Relaxed structures from a DFT study of these cases:
- the reaction O-H* + Ru(EtCp)2 → O-Ru(EtCp)* + EtCpH (Ru(EtCp)2 = bis(ethylcyclopentadienyl)ruthenium) at a full inhibitor layer of butylphosphonic acid (bound by BuPO3H2 + OH* → PC4H10O3* + H2O; 3.3 per nm²), less one molecule per cell, on amorphous HfO2 with 6.7 OH per nm²
- bis(ethylcyclopentadienyl)ruthenium adsorbed on a full inhibitor layer of butylphosphonic acid (bound by BuPO3H2 + OH* → PC4H10O3* + H2O; 3.3 per nm²), less one molecule per cell, on amorphous HfO2 with 6.7 OH per nm²
- the reaction [C4H9O3P]H* + Ru(EtCp)2 → [C4H9O3P]Ru(EtCp)* + EtCpH (Ru(EtCp)2 = bis(ethylcyclopentadienyl)ruthenium) at a full inhibitor layer of butylphosphonic acid (bound by BuPO3H2 + OH* → PC4H10O3* + H2O; 3.3 per nm²), less one molecule per cell, on amorphous HfO2 with 6.7 OH per nm²
- the reaction [C4H10O3P]H* + Ru(EtCp)2 → [C4H10O3P]Ru(EtCp)* + EtCpH (Ru(EtCp)2 = bis(ethylcyclopentadienyl)ruthenium) at a full inhibitor layer of butylphosphonic acid (bound by BuPO3H2 + OH* → PC4H10O3* + H2O; 3.3 per nm²) on amorphous HfO2 with 6.7 OH per nm²
- bis(ethylcyclopentadienyl)ruthenium adsorbed on a full inhibitor layer of butylphosphonic acid (bound by BuPO3H2 + OH* → PC4H10O3* + H2O; 3.3 per nm²) on amorphous HfO2 with 6.7 OH per nm²
- the reaction O-H* + Ru(EtCp)2 → O-Ru(EtCp)* + EtCpH (Ru(EtCp)2 = bis(ethylcyclopentadienyl)ruthenium) at a full inhibitor layer of butylphosphonic acid (bound by BuPO3H2 + OH* → PC4H10O3* + H2O; 3.3 per nm²) on amorphous HfO2 with 6.7 OH per nm²

They can include metastable forms and reference structures, such as a clean host or a free molecule. Learned potentials proposed many of the starting structures, and made any amorphous part.

A slab (C12H41Hf28O69P3), relaxed in r2SCAN+rVV10 with the first 49 atoms held:
153
Lattice="11.0452 0 0 -0.3012 10.8186 0 0 0 32.5" pbc="T T F"
H 3.936 6.808 6
O 4.147 7.473 6.655
H 0.503 1.544 7.021
H 2.618 3.776 7.005
O 1.034 0.885 7.479
O 1.971 3.436 7.627
H 6.892 8.544 7.691
O 1.544 9.102 7.869
O 9.528 8.735 8.066
Hf 3.057 7.979 8.209
H 4.377 10.627 8.22
O 2.018 6.307 8.3
O 4.565 9.685 8.312
O 6.901 8.257 8.61
Hf -0.088 9.996 8.559
O 10.165 4.413 8.75
Hf 2.333 1.742 8.914
O 4.261 1.958 8.916
Hf 1.026 4.792 8.981
H 6.879 6.044 8.958
O 9.872 0.572 9.287
O 6.962 5.309 9.578
O 7.571 2.533 9.751
Hf 8.725 8.243 9.782
O 1.72 0.124 9.932
Hf 5.617 9.168 10.042
O 1.548 3.061 10.13
Hf 8.717 4.309 10.109
O 3.958 7.954 10.117
Hf 5.618 2.347 10.356
O 9.403 6.454 10.389
O 10.53 9.066 10.431
O 5.564 0.263 10.567
Hf 8.797 1.012 10.78
O 7.66 9.826 10.836
O 0.983 5.385 10.872
O 5.046 4.194 10.951
O 6.887 7.56 10.973
O 9.74 2.813 11.216
Hf 6.206 5.764 11.69
O 1.466 8.172 11.661
Hf 0.733 10.249 11.7
Hf -0.152 6.857 11.828
Hf 0.517 3.438 11.92
O 7.726 4.499 11.956
O 4.279 2.079 12.061
O 6.846 1.814 12.203
Hf 3.387 7.977 12.179
O 5.192 9.052 12.168
O 9.937 0.157 12.269
O 0.977 1.45 12.303
O 4.208 6.098 12.367
O 2.816 10.147 12.571
Hf 5.154 0.303 12.672
O 10.359 5.028 12.656
Hf 7.396 8.7 12.738
Hf 4.022 4.011 12.762
O 9.402 8.087 12.77
O 2.136 3.763 13.167
O 6.773 6.864 13.397
O 6.689 10.456 13.506
Hf 7.45 3.089 13.646
O 0.434 9.873 13.688
O 0.382 6.874 13.935
Hf 10.817 1.05 13.957
O 5.634 4.091 13.956
O 8.872 1.747 14.236
O -0.003 3.111 14.201
O 3.106 8.037 14.23
O 8.228 4.829 14.518
O 4.411 0.24 14.571
Hf 10.232 5.08 14.698
Hf 10.171 8.548 14.731
Hf 2.25 10.074 14.714
O 7.944 8.745 14.837
O 1.647 1.103 14.995
O 3.275 5.094 15.017
H 4.774 6.99 14.96
Hf 7.927 0.151 15.147
O 6.566 1.813 15.142
Hf 1.875 3.305 15.235
Hf 7.444 6.624 15.306
Hf 1.948 6.805 15.385
O 9.66 10.528 15.413
O 5.343 6.577 15.626
O 3.794 2.729 15.681
O 9.48 6.821 15.664
O 0.915 5.078 15.782
O 0.966 8.618 15.781
Hf 4.965 4.482 16.044
Hf 4.979 1.174 16.314
O 9.651 3.959 16.582
O 6.905 5.116 16.688
O 3.213 10.143 16.703
O 6.312 10.601 16.732
H 10.084 0.851 16.774
H 7.57 4.427 16.839
O 0.828 2.732 17.011
H 6.318 9.696 17.082
O 9.655 1.544 17.33
O 2.645 7.009 17.291
O 7.048 7.813 17.308
O 5.734 2.871 17.352
P 10.417 2.951 17.407
H 1.097 0.284 17.706
O 4.133 5.051 17.831
H 6.206 7.511 17.767
H 9.874 9.542 17.787
H 7.757 7.736 17.959
H 5.326 2.953 18.222
H 1.054 8.533 18.22
P 3.003 10.528 18.199
O 4.041 1.048 18.278
P 3.629 6.421 18.314
H 8.983 5.666 18.504
O 4.772 7.396 18.588
C 1.257 10.643 18.586
C 10.163 9.23 18.798
H 9.858 8.18 18.897
H 4.16 8.651 18.873
C 0.641 9.272 18.907
H 8.169 3.346 19.081
C 10.346 3.364 19.147
O 3.607 9.498 19.171
H 0.057 4.139 19.311
H 1.446 0.538 19.408
H 6.655 5.443 19.374
C 8.814 5.355 19.542
H 1.77 5.642 19.53
C 8.973 3.841 19.639
H 9.987 0.313 19.729
H 10.689 2.476 19.685
H 8.347 10.002 19.718
C 2.709 6.124 19.823
C 9.431 10.076 19.831
H 0.944 8.98 19.917
C 7.447 5.815 20.027
H 9.604 5.826 20.14
H 7.36 6.905 20.059
H 2.452 7.101 20.243
H 3.715 4.306 20.38
H 8.844 3.541 20.684
C 3.462 5.268 20.838
H 9.687 9.758 20.845
H 7.253 5.452 21.04
H 4.412 5.751 21.092
H 1.694 4.573 21.841
C 2.657 5.026 22.109
H 2.422 5.988 22.577
H 3.592 3.151 22.659
C 3.389 4.131 23.097
H 4.348 4.568 23.382
H 2.809 3.976 24.008

A slab (C26H59Hf28O69P3Ru), relaxed in r2SCAN+rVV10 with the first 49 atoms held:
186
Lattice="11.0452 0 0 -0.3012 10.8186 0 0 0 35" pbc="T T F"
H 3.936 6.808 6
O 4.147 7.473 6.655
H 0.503 1.544 7.021
H 2.618 3.776 7.005
O 1.034 0.885 7.479
O 1.971 3.436 7.627
H 6.892 8.544 7.691
O 1.544 9.102 7.869
O 9.528 8.735 8.066
Hf 3.057 7.979 8.209
H 4.377 10.627 8.22
O 2.018 6.307 8.3
O 4.565 9.685 8.311
O 6.901 8.257 8.61
Hf -0.088 9.996 8.559
O 10.165 4.413 8.75
Hf 2.333 1.742 8.914
O 4.261 1.958 8.916
Hf 1.026 4.792 8.981
H 6.879 6.044 8.958
O 9.872 0.572 9.287
O 6.962 5.309 9.578
O 7.571 2.533 9.751
Hf 8.725 8.243 9.782
O 1.72 0.124 9.932
Hf 5.617 9.168 10.042
O 1.548 3.061 10.13
Hf 8.717 4.309 10.109
O 3.958 7.954 10.117
Hf 5.618 2.347 10.356
O 9.403 6.454 10.389
O 10.53 9.066 10.431
O 5.564 0.263 10.567
Hf 8.797 1.012 10.78
O 7.66 9.826 10.836
O 0.983 5.385 10.872
O 5.046 4.194 10.951
O 6.887 7.56 10.973
O 9.74 2.813 11.216
Hf 6.206 5.764 11.69
O 1.466 8.172 11.661
Hf 0.733 10.249 11.7
Hf -0.152 6.857 11.828
Hf 0.517 3.438 11.92
O 7.726 4.499 11.956
O 4.279 2.079 12.061
O 6.846 1.814 12.203
Hf 3.387 7.977 12.179
O 5.192 9.052 12.168
O 9.928 0.158 12.277
O 0.97 1.449 12.304
O 4.207 6.1 12.358
O 2.811 10.15 12.572
Hf 5.154 0.306 12.668
O 10.36 5.026 12.661
Hf 7.394 8.701 12.739
Hf 4.022 4.016 12.772
O 9.404 8.089 12.77
O 2.13 3.753 13.154
O 6.782 6.865 13.401
O 6.686 10.457 13.506
Hf 7.451 3.096 13.643
O 0.432 9.878 13.69
O 5.656 4.114 13.935
O 0.382 6.874 13.931
Hf 10.814 1.05 13.959
O 8.869 1.75 14.248
O -0.002 3.113 14.214
O 3.122 8.044 14.22
O 8.243 4.824 14.537
O 4.418 0.198 14.576
Hf 10.246 5.091 14.703
Hf 10.169 8.548 14.72
Hf 2.256 10.06 14.716
O 7.949 8.751 14.835
O 3.284 5.092 14.949
O 1.66 1.097 14.991
H 4.775 6.978 14.953
Hf 7.911 0.162 15.149
O 6.55 1.814 15.138
Hf 1.885 3.305 15.214
Hf 7.443 6.622 15.317
Hf 1.982 6.803 15.374
O 9.656 10.539 15.419
O 3.824 2.733 15.559
O 5.343 6.552 15.611
O 9.485 6.827 15.668
O 0.939 5.086 15.789
O 0.983 8.612 15.758
Hf 4.956 4.477 16.025
Hf 4.929 1.169 16.3
O 9.683 3.992 16.624
O 6.891 5.102 16.7
H 10.057 0.873 16.767
H 7.553 4.411 16.842
O 3.257 10.162 16.775
O 6.296 10.622 16.755
O 0.849 2.721 16.996
H 6.249 9.692 17.038
H 0.972 0.064 17.202
O 2.835 7.107 17.189
O 9.654 1.571 17.34
O 7.012 7.805 17.27
O 5.689 2.861 17.351
P 10.452 2.96 17.409
H 9.741 9.388 17.49
O 3.962 4.95 17.77
H 6.182 7.444 17.779
H 7.744 7.806 17.897
H 0.985 8.512 17.984
O 3.739 1.282 18.15
H 5.186 2.981 18.166
C 1.012 10.638 18.21
P 2.811 10.694 18.187
P 3.706 6.406 18.255
H 9.251 5.738 18.467
C 10.038 9.111 18.507
O 4.979 7.115 18.612
H 9.78 8.053 18.632
C 0.506 9.25 18.626
H 0.947 0.625 18.852
H 6.42 1.096 19.09
H 8.283 3.532 19.123
C 10.441 3.347 19.165
H 8.196 9.996 19.238
H 0.236 4.028 19.337
H 1.629 6.059 19.344
H 5.419 9.309 19.355
O 3.294 9.877 19.375
H 9.898 0.179 19.492
C 9.112 5.48 19.523
H 6.96 5.794 19.462
C 9.255 9.961 19.499
H 0.825 9.011 19.645
H 10.678 2.415 19.688
C 9.132 3.963 19.666
C 2.622 6.36 19.693
H 6.349 3.399 20.046
H 7.864 7.184 20.05
H 2.543 7.415 19.984
H 9.977 5.893 20.06
C 7.825 6.09 20.057
C 6.536 1.24 20.166
H 7.623 1.283 20.336
H 2.357 2.036 20.415
H 4.832 2.546 20.358
H 6.825 9.061 20.404
C 5.795 9.444 20.364
H 9.343 9.573 20.519
C 5.901 2.561 20.581
H 8.985 3.702 20.721
H 2.9 4.45 20.654
H 0.641 10.564 20.708
C 5.998 0.043 20.883
C 3.054 5.511 20.883
H 4.13 5.624 21.067
H 7.647 5.788 21.095
C 2.378 1.375 21.27
H 4.584 7.745 21.293
C 1.621 0.16 21.43
C 4.943 8.757 21.396
Ru 3.531 10.555 21.44
H 6.027 2.756 21.651
H 1.199 5.866 21.907
C 2.271 5.899 22.136
C 5.486 10.793 22.282
C 3.159 1.528 22.444
H 2.495 6.948 22.369
C 5.014 9.472 22.599
H 3.835 2.343 22.651
C 1.635 10.392 22.665
H 5.935 0.776 22.992
H 1.227 9.471 23.056
H 2.225 3.998 23.168
C 2.912 0.405 23.309
C 2.561 5.021 23.344
H 3.634 4.989 23.56
H 4.724 9.124 23.58
H 2.052 5.386 24.24
C 3.4 0.263 24.713
H 4.458 0.531 24.78
H 3.015 10.037 25.027
H 2.688 2.204 25.376
H 1.532 0.896 25.625
C 2.592 1.155 25.66
H 2.937 1.046 26.69

A slab (C19H49Hf28O69P3Ru), relaxed in r2SCAN+rVV10 with the first 49 atoms held:
169
Lattice="11.0452 0 0 -0.3012 10.8186 0 0 0 35" pbc="T T F"
H 3.936 6.808 6
O 4.147 7.473 6.655
H 0.503 1.544 7.021
H 2.618 3.776 7.005
O 1.034 0.885 7.479
O 1.971 3.436 7.627
H 6.892 8.544 7.691
O 1.544 9.102 7.869
O 9.528 8.735 8.066
Hf 3.057 7.979 8.209
H 4.377 10.627 8.22
O 2.018 6.307 8.3
O 4.565 9.685 8.311
O 6.901 8.257 8.61
Hf -0.088 9.996 8.559
O 10.165 4.413 8.75
Hf 2.333 1.742 8.914
O 4.261 1.958 8.916
Hf 1.026 4.792 8.981
H 6.879 6.044 8.958
O 9.872 0.572 9.287
O 6.962 5.309 9.578
O 7.571 2.533 9.751
Hf 8.725 8.243 9.782
O 1.72 0.124 9.932
Hf 5.617 9.168 10.042
O 1.548 3.061 10.13
Hf 8.717 4.309 10.109
O 3.958 7.954 10.117
Hf 5.618 2.347 10.356
O 9.403 6.454 10.389
O 10.53 9.066 10.431
O 5.564 0.263 10.567
Hf 8.797 1.012 10.78
O 7.66 9.826 10.836
O 0.983 5.385 10.872
O 5.046 4.194 10.951
O 6.887 7.56 10.973
O 9.74 2.813 11.216
Hf 6.206 5.764 11.69
O 1.466 8.172 11.661
Hf 0.733 10.249 11.7
Hf -0.152 6.857 11.828
Hf 0.517 3.438 11.92
O 7.726 4.499 11.956
O 4.279 2.079 12.061
O 6.846 1.814 12.203
Hf 3.387 7.977 12.179
O 5.192 9.052 12.168
O 9.929 0.156 12.274
O 0.968 1.449 12.301
O 4.209 6.101 12.36
O 2.81 10.151 12.566
Hf 5.158 0.306 12.667
O 10.364 5.03 12.667
Hf 7.397 8.697 12.737
Hf 4.019 4.017 12.765
O 9.403 8.086 12.777
O 2.132 3.75 13.153
O 6.775 6.86 13.401
O 6.697 10.453 13.497
Hf 7.457 3.087 13.643
O 0.431 9.875 13.693
O 5.648 4.096 13.944
O 0.387 6.879 13.939
Hf 10.816 1.051 13.959
O 8.876 1.749 14.248
O -0.001 3.116 14.213
O 3.117 8.047 14.227
O 8.242 4.823 14.534
O 4.422 0.229 14.557
Hf 10.247 5.081 14.712
Hf 10.175 8.548 14.736
Hf 2.257 10.088 14.713
O 7.941 8.739 14.847
O 1.645 1.112 14.985
O 3.287 5.088 14.953
H 4.771 7.019 15.002
Hf 7.922 0.146 15.143
O 6.569 1.805 15.135
Hf 1.884 3.307 15.224
Hf 7.448 6.617 15.304
Hf 1.968 6.819 15.38
O 9.657 10.533 15.426
O 3.801 2.717 15.633
O 5.345 6.578 15.646
O 9.483 6.822 15.672
O 0.94 5.095 15.793
O 0.974 8.612 15.787
Hf 4.962 4.47 16.01
Hf 4.968 1.164 16.311
O 9.684 3.948 16.618
O 6.887 5.119 16.687
O 3.205 10.221 16.681
O 6.315 10.601 16.734
H 10.094 0.861 16.788
H 7.559 4.441 16.847
O 0.873 2.749 17.016
H 6.281 9.702 17.097
O 2.79 7.07 17.242
O 5.711 2.872 17.327
O 9.726 1.535 17.412
P 10.468 2.951 17.441
O 7.041 7.783 17.35
H 1.137 0.32 17.742
O 3.964 4.914 17.752
H 6.262 7.381 17.818
H 9.951 9.574 17.756
H 7.776 7.756 17.975
H 5.283 2.948 18.188
H 1.103 8.552 18.204
P 3.051 10.513 18.218
O 4.122 1.023 18.307
P 3.571 6.293 18.309
H 7.744 3.356 18.483
C 1.308 10.657 18.604
O 4.826 7.01 18.811
C 10.217 9.271 18.776
H 9.876 8.233 18.89
C 0.691 9.283 18.901
O 3.624 9.415 19.068
C 10.495 3.393 19.186
H 10.784 4.45 19.194
H 8.245 4.893 19.156
H 1.433 5.935 19.254
H 1.512 0.528 19.447
C 8.001 3.857 19.418
H 0.29 2.837 19.613
H 8.449 10.266 19.565
H 10.231 0.365 19.732
C 2.439 5.994 19.681
H 2.647 3.861 19.814
C 9.517 10.176 19.778
H 5.959 4.389 19.889
H 0.988 8.97 19.908
C 9.226 3.184 20.014
H 9.03 2.115 20.124
H 8.145 8.021 20.203
C 6.782 3.818 20.327
H 2.46 6.881 20.327
H 7.412 6.434 20.405
Ru 4.783 8.41 20.412
H 6.44 2.79 20.481
C 2.763 4.729 20.472
H 3.817 4.737 20.774
H 9.64 9.806 20.8
C 7.718 7.337 20.94
H 9.413 3.573 21.023
H 6.851 10.178 21.182
H 7.001 4.245 21.311
H 0.834 4.662 21.422
H 9.667 6.555 21.496
C 6.504 7.977 21.521
C 6.211 9.397 21.566
H 1.87 2.402 21.736
C 1.888 4.568 21.708
C 8.786 6.986 21.977
C 5.385 7.3 22.097
H 5.275 6.229 22.187
C 4.929 9.591 22.165
H 4.43 10.535 22.324
C 2.113 3.233 22.404
H 2.088 5.392 22.403
H 9.101 7.873 22.532
C 4.404 8.289 22.458
H 3.16 3.117 22.697
H 8.403 6.261 22.699
H 3.428 8.083 22.875
H 1.5 3.133 23.301
